Relaxed structures from a DFT study of one Co atom on free-standing graphene with a 21.8° tilt boundary of pentagons and heptagons

They can include metastable forms and reference structures, such as a clean host or a free molecule. Learned potentials proposed many of the starting structures, and made any amorphous part.

A slab (C96Co, net moment 3 μB), relaxed in r2SCAN+rVV10:
97
Lattice="13.051 0 0 0 19.346 0 0 0 14" pbc="T T F"
C 0.453 6.6 6.243
C 4.218 7.161 6.244
C 10.742 7.161 6.234
C 2.804 7.306 6.222
C 9.328 7.304 6.225
C 6.503 7.967 6.232
C 13.03 7.968 6.213
C 5.112 8.293 6.229
C 11.637 8.294 6.215
C 2.32 8.575 6.179
C 8.844 8.574 6.188
C 0.966 8.961 6.183
C 7.49 8.962 6.199
C 3.172 9.677 6.177
C 4.558 9.677 6.208
C 9.696 9.677 6.18
C 11.083 9.677 6.199
C 0.966 10.393 6.185
C 7.49 10.393 6.202
C 2.32 10.78 6.183
C 8.844 10.78 6.192
C 5.112 11.061 6.234
C 11.637 11.06 6.219
C 6.503 11.387 6.237
C 13.03 11.386 6.218
C 2.804 12.049 6.23
C 9.328 12.05 6.232
C 10.742 12.193 6.241
C 12.599 1.737 6.337
C 12.125 3.104 6.335
C 10.73 3.421 6.349
C 1.385 3.88 6.331
C 13.049 4.174 6.309
C 3.74 4.745 6.322
C 10.261 4.745 6.308
C 8.84 4.946 6.313
C 2.321 4.951 6.304
C 6.059 5.521 6.303
C 12.585 5.523 6.273
C 4.677 5.815 6.289
C 11.2 5.814 6.268
C 1.846 6.273 6.254
C 8.37 6.269 6.266
C 6.976 6.597 6.265
C 4.218 12.194 6.252
C 0.453 12.755 6.252
C 6.976 12.758 6.273
C 1.846 13.082 6.264
C 8.37 13.085 6.275
C 4.677 13.539 6.3
C 11.2 13.54 6.277
C 6.059 13.834 6.313
C 12.585 13.831 6.283
C 2.321 14.403 6.315
C 8.84 14.409 6.322
C 3.74 14.609 6.334
C 10.261 14.609 6.317
C 13.049 15.18 6.318
C 1.385 15.474 6.341
C 12.125 16.25 6.342
C 12.598 17.617 6.341
C 1.506 0.005 6.395
C 11.61 0.733 6.405
C 0.948 1.405 6.362
C 7.469 1.389 6.44
C 6.075 1.718 6.445
C 3.255 2.388 6.424
C 9.773 2.384 6.408
C 1.852 2.545 6.385
C 8.361 2.526 6.405
C 5.605 3.091 6.398
C 4.211 3.421 6.382
C 7.905 3.873 6.358
C 6.522 4.166 6.352
C 6.522 15.188 6.362
C 7.905 15.481 6.367
C 4.212 15.934 6.393
C 10.73 15.933 6.356
C 5.605 16.264 6.407
C 1.852 16.81 6.394
C 8.361 16.829 6.412
C 3.255 16.966 6.434
C 9.773 16.971 6.414
C 0.948 17.949 6.369
C 7.469 17.966 6.444
C 11.61 18.622 6.405
C 2.9 0.004 6.497
C 8.016 0.004 6.465
C 9.408 0.004 6.483
C 5.092 0.725 6.493
C 3.741 1.111 6.492
C 10.251 1.111 6.461
C 6.075 17.637 6.451
C 3.741 18.244 6.498
C 10.251 18.243 6.463
C 5.092 18.63 6.496
Co 0.056 0.007 7.823

A slab (C96Co, net moment 3 μB), relaxed in r2SCAN+rVV10:
97
Lattice="13.051 0 0 0 19.346 0 0 0 14" pbc="T T F"
C 6.977 6.592 6.049
C 4.217 7.157 6.034
C 10.743 7.156 6.038
C 2.804 7.3 6.02
C 9.329 7.299 6.021
C 6.504 7.963 6.016
C 13.029 7.964 6.02
C 5.111 8.29 6.016
C 11.637 8.289 6.019
C 2.318 8.57 5.98
C 8.843 8.569 5.979
C 0.965 8.956 5.987
C 7.491 8.955 5.985
C 3.17 9.673 5.973
C 4.557 9.673 5.997
C 9.696 9.673 5.973
C 11.082 9.673 5.999
C 0.965 10.39 5.988
C 7.491 10.391 5.986
C 2.318 10.776 5.981
C 8.843 10.777 5.98
C 5.111 11.056 6.017
C 11.637 11.057 6.02
C 6.504 11.383 6.017
C 13.029 11.382 6.021
C 2.804 12.046 6.021
C 9.329 12.047 6.023
C 4.217 12.19 6.035
C 10.743 12.19 6.039
C 4.211 3.414 6.149
C 1.384 3.871 6.141
C 7.906 3.87 6.141
C 0.001 4.166 6.138
C 6.521 4.162 6.124
C 3.739 4.741 6.106
C 10.264 4.741 6.12
C 2.321 4.943 6.102
C 8.843 4.94 6.108
C 6.059 5.515 6.082
C 12.586 5.518 6.091
C 4.676 5.81 6.073
C 11.202 5.811 6.081
C 1.847 6.266 6.057
C 8.371 6.265 6.057
C 0.452 6.593 6.053
C 0.452 12.753 6.054
C 6.977 12.755 6.051
C 1.847 13.08 6.059
C 8.371 13.081 6.059
C 4.676 13.537 6.075
C 11.202 13.536 6.083
C 6.059 13.831 6.084
C 12.586 13.828 6.093
C 2.321 14.403 6.105
C 8.843 14.406 6.11
C 3.739 14.606 6.108
C 10.264 14.605 6.122
C 0.001 15.18 6.139
C 6.521 15.184 6.126
C 1.384 15.475 6.143
C 7.906 15.477 6.143
C 1.501 0 6.223
C 2.885 0 6.231
C 8.002 0 6.238
C 5.087 0.723 6.216
C 3.739 1.107 6.222
C 0.951 1.392 6.209
C 7.465 1.381 6.205
C 6.072 1.712 6.19
C 12.622 1.73 6.233
C 3.255 2.381 6.185
C 9.773 2.393 6.231
C 1.846 2.527 6.178
C 8.364 2.523 6.193
C 5.603 3.086 6.156
C 12.137 3.089 6.187
C 10.734 3.416 6.181
C 4.211 15.932 6.151
C 10.734 15.93 6.183
C 5.603 16.26 6.158
C 12.137 16.257 6.188
C 1.846 16.819 6.18
C 8.364 16.824 6.194
C 3.255 16.965 6.187
C 9.773 16.953 6.233
C 6.072 17.634 6.192
C 12.622 17.616 6.234
C 0.951 17.955 6.21
C 7.465 17.965 6.206
C 3.739 18.239 6.222
C 5.087 18.624 6.217
C 9.403 0 6.282
C 11.63 0.726 6.299
C 10.261 1.112 6.291
C 10.261 18.234 6.291
C 11.63 18.62 6.299
Co 10.705 0 8.027

A slab (C96Co, net moment 2.9 μB), relaxed in r2SCAN+rVV10:
97
Lattice="13.051 0 0 0 19.346 0 0 0 14" pbc="T T F"
C 8.845 4.941 6.15
C 6.062 5.516 6.144
C 12.586 5.516 6.141
C 4.678 5.81 6.14
C 11.203 5.809 6.136
C 1.847 6.265 6.129
C 8.373 6.265 6.127
C 0.453 6.592 6.125
C 6.979 6.592 6.124
C 4.219 7.157 6.117
C 10.744 7.157 6.117
C 2.805 7.3 6.11
C 9.33 7.3 6.109
C 6.505 7.964 6.107
C 13.03 7.963 6.108
C 5.112 8.289 6.106
C 11.637 8.289 6.108
C 2.319 8.569 6.087
C 8.844 8.57 6.089
C 0.966 8.955 6.091
C 7.491 8.956 6.091
C 3.171 9.673 6.081
C 4.558 9.673 6.094
C 9.696 9.673 6.086
C 11.083 9.673 6.099
C 0.965 10.39 6.088
C 7.491 10.39 6.091
C 2.319 10.776 6.082
C 8.844 10.777 6.089
C 5.112 11.057 6.101
C 11.637 11.057 6.109
C 6.505 11.383 6.104
C 13.03 11.382 6.106
C 2.805 12.045 6.099
C 9.329 12.047 6.111
C 4.219 12.189 6.107
C 10.743 12.19 6.12
C 0.452 12.754 6.121
C 6.979 12.755 6.12
C 1.846 13.079 6.117
C 8.372 13.083 6.128
C 4.678 13.536 6.124
C 11.201 13.537 6.143
C 6.062 13.831 6.133
C 12.585 13.829 6.145
C 2.319 14.403 6.136
C 3.743 14.605 6.136
C 1.49 0.022 6.208
C 2.892 0.012 6.246
C 8.028 0.001 6.21
C 9.413 0.002 6.218
C 5.097 0.721 6.233
C 11.618 0.722 6.212
C 3.749 1.114 6.248
C 10.267 1.107 6.213
C 0.944 1.4 6.194
C 7.474 1.389 6.202
C 6.085 1.717 6.21
C 12.601 1.717 6.192
C 3.257 2.383 6.217
C 9.782 2.379 6.192
C 1.843 2.527 6.196
C 8.369 2.522 6.188
C 5.609 3.086 6.191
C 12.13 3.088 6.176
C 4.214 3.416 6.19
C 10.737 3.414 6.174
C 1.384 3.872 6.171
C 7.909 3.869 6.169
C -0.001 4.163 6.161
C 6.527 4.163 6.167
C 3.742 4.74 6.16
C 10.266 4.739 6.152
C 2.32 4.942 6.155
C 8.845 14.407 6.154
C 10.265 14.607 6.162
C 6.527 15.185 6.158
C 13.048 15.182 6.169
C 1.379 15.465 6.162
C 7.909 15.479 6.17
C 4.221 15.928 6.156
C 10.735 15.933 6.188
C 5.611 16.263 6.173
C 12.127 16.261 6.196
C 1.843 16.815 6.183
C 8.367 16.828 6.192
C 3.264 16.962 6.169
C 9.78 16.97 6.202
C 6.085 17.636 6.203
C 12.587 17.631 6.216
C 0.936 17.966 6.231
C 7.477 17.962 6.201
C 3.75 18.242 6.233
C 10.262 18.242 6.216
C 5.104 18.634 6.235
C 11.615 18.628 6.216
Co 2.214 18.1 7.919

A slab (C96Co, net moment 3 μB), relaxed in r2SCAN+rVV10:
97
Lattice="13.051 0 0 0 19.346 0 0 0 14" pbc="T T F"
C 1.507 0 6.296
C 11.609 0.727 6.302
C 0.948 1.4 6.296
C 12.599 1.732 6.273
C 1.852 2.54 6.34
C 12.125 3.1 6.308
C 10.731 3.417 6.327
C 1.385 3.876 6.327
C 13.049 4.17 6.314
C 3.74 4.741 6.342
C 10.262 4.741 6.329
C 2.321 4.946 6.33
C 8.84 4.941 6.339
C 6.059 5.516 6.344
C 12.585 5.519 6.316
C 4.677 5.811 6.338
C 11.2 5.81 6.318
C 1.846 6.269 6.321
C 8.37 6.265 6.331
C 0.453 6.596 6.316
C 6.976 6.593 6.333
C 4.218 7.157 6.327
C 10.743 7.157 6.316
C 2.804 7.301 6.32
C 9.328 7.3 6.319
C 6.503 7.963 6.326
C 13.03 7.964 6.311
C 5.112 8.289 6.325
C 11.637 8.29 6.311
C 2.319 8.57 6.311
C 8.844 8.57 6.314
C 0.966 8.957 6.308
C 7.49 8.957 6.318
C 3.172 9.673 6.311
C 4.557 9.673 6.319
C 9.696 9.673 6.309
C 11.083 9.673 6.309
C 0.966 10.389 6.306
C 7.49 10.388 6.317
C 2.319 10.775 6.307
C 8.844 10.775 6.313
C 5.112 11.056 6.322
C 11.637 11.055 6.309
C 6.503 11.382 6.323
C 13.03 11.381 6.307
C 2.804 12.044 6.314
C 9.328 12.045 6.316
C 4.218 12.189 6.322
C 10.743 12.188 6.312
C 0.453 12.75 6.309
C 6.976 12.752 6.329
C 1.846 13.077 6.314
C 8.37 13.08 6.326
C 4.677 13.534 6.332
C 11.2 13.535 6.312
C 6.059 13.829 6.338
C 12.585 13.827 6.309
C 2.321 14.399 6.323
C 8.84 14.404 6.333
C 3.74 14.604 6.335
C 10.262 14.604 6.322
C 13.049 15.176 6.307
C 1.385 15.47 6.32
C 7.905 15.476 6.349
C 10.73 15.928 6.321
C 12.125 16.246 6.302
C 1.852 16.806 6.335
C 9.773 16.966 6.346
C 12.598 17.613 6.269
C 0.948 17.947 6.292
C 11.609 18.618 6.3
C 2.901 -0.001 6.377
C 8.015 0 6.381
C 9.407 0 6.373
C 5.092 0.72 6.396
C 3.742 1.105 6.388
C 10.25 1.106 6.358
C 7.469 1.384 6.379
C 6.076 1.713 6.384
C 3.255 2.383 6.364
C 9.773 2.379 6.351
C 8.361 2.521 6.364
C 5.605 3.086 6.369
C 4.212 3.416 6.359
C 7.905 3.869 6.354
C 6.522 4.162 6.357
C 6.522 15.183 6.351
C 4.212 15.929 6.353
C 5.605 16.259 6.363
C 8.361 16.824 6.359
C 3.255 16.962 6.359
C 6.076 17.632 6.381
C 7.469 17.961 6.376
C 3.742 18.24 6.384
C 10.25 18.239 6.354
C 5.092 18.625 6.394
Co 0.053 0.002 7.731

A slab (C96Co, net moment 3 μB), relaxed in r2SCAN+rVV10:
97
Lattice="13.051 0 0 0 19.346 0 0 0 14" pbc="T T F"
Co 0.056 0.002 6.24
C 2.9 -0.002 7.582
C 8.015 -0.002 7.595
C 9.407 -0.002 7.59
C 5.092 0.719 7.576
C 3.741 1.104 7.581
C 10.25 1.105 7.611
C 7.468 1.383 7.611
C 6.075 1.711 7.606
C 3.255 2.382 7.629
C 9.773 2.378 7.642
C 8.361 2.519 7.636
C 5.605 3.084 7.638
C 4.211 15.928 7.639
C 5.605 16.258 7.627
C 1.852 16.804 7.649
C 8.361 16.823 7.627
C 3.255 16.961 7.618
C 9.773 16.965 7.633
C 6.075 17.631 7.599
C 7.468 17.96 7.605
C 3.741 18.238 7.575
C 10.25 18.238 7.606
C 5.092 18.624 7.572
C 1.506 -0.002 7.672
C 11.61 0.726 7.665
C 0.948 1.399 7.692
C 12.598 1.731 7.715
C 1.852 2.538 7.66
C 12.125 3.098 7.7
C 4.211 3.415 7.652
C 10.73 3.415 7.683
C 1.385 3.874 7.692
C 7.904 3.867 7.663
C 6.522 4.16 7.665
C 13.048 4.168 7.709
C 3.739 4.739 7.688
C 10.261 4.739 7.7
C 2.321 4.945 7.702
C 8.84 4.94 7.691
C 6.059 5.515 7.693
C 12.585 5.517 7.722
C 4.677 5.809 7.702
C 11.2 5.809 7.722
C 1.846 6.267 7.727
C 8.37 6.263 7.713
C 0.453 6.594 7.734
C 6.976 6.591 7.713
C 4.218 7.155 7.726
C 10.742 7.155 7.735
C 2.804 7.3 7.74
C 9.328 7.298 7.736
C 6.503 7.962 7.728
C 13.03 7.963 7.746
C 5.112 8.288 7.73
C 11.637 8.288 7.744
C 7.49 8.956 7.744
C 4.557 9.671 7.74
C 11.083 9.671 7.749
C 7.49 10.386 7.741
C 8.844 10.774 7.747
C 5.112 11.055 7.725
C 11.637 11.054 7.739
C 6.503 11.381 7.722
C 13.03 11.38 7.739
C 2.804 12.043 7.729
C 9.328 12.044 7.727
C 4.218 12.187 7.715
C 10.742 12.187 7.726
C 0.453 12.748 7.723
C 6.976 12.751 7.702
C 1.846 13.075 7.714
C 8.37 13.079 7.702
C 4.677 13.533 7.689
C 11.2 13.534 7.711
C 6.059 13.828 7.68
C 12.585 13.825 7.71
C 2.321 14.397 7.688
C 8.84 14.402 7.678
C 3.739 14.603 7.674
C 10.261 14.603 7.688
C 6.522 15.182 7.653
C 13.049 15.174 7.696
C 1.385 15.468 7.679
C 7.904 15.475 7.651
C 10.73 15.927 7.672
C 12.125 16.244 7.689
C 12.598 17.611 7.709
C 0.948 17.944 7.686
C 11.609 18.616 7.662
C 2.319 8.569 7.76
C 8.844 8.568 7.752
C 0.966 8.955 7.759
C 3.172 9.671 7.757
C 9.696 9.671 7.756
C 0.966 10.387 7.755
C 2.319 10.774 7.754
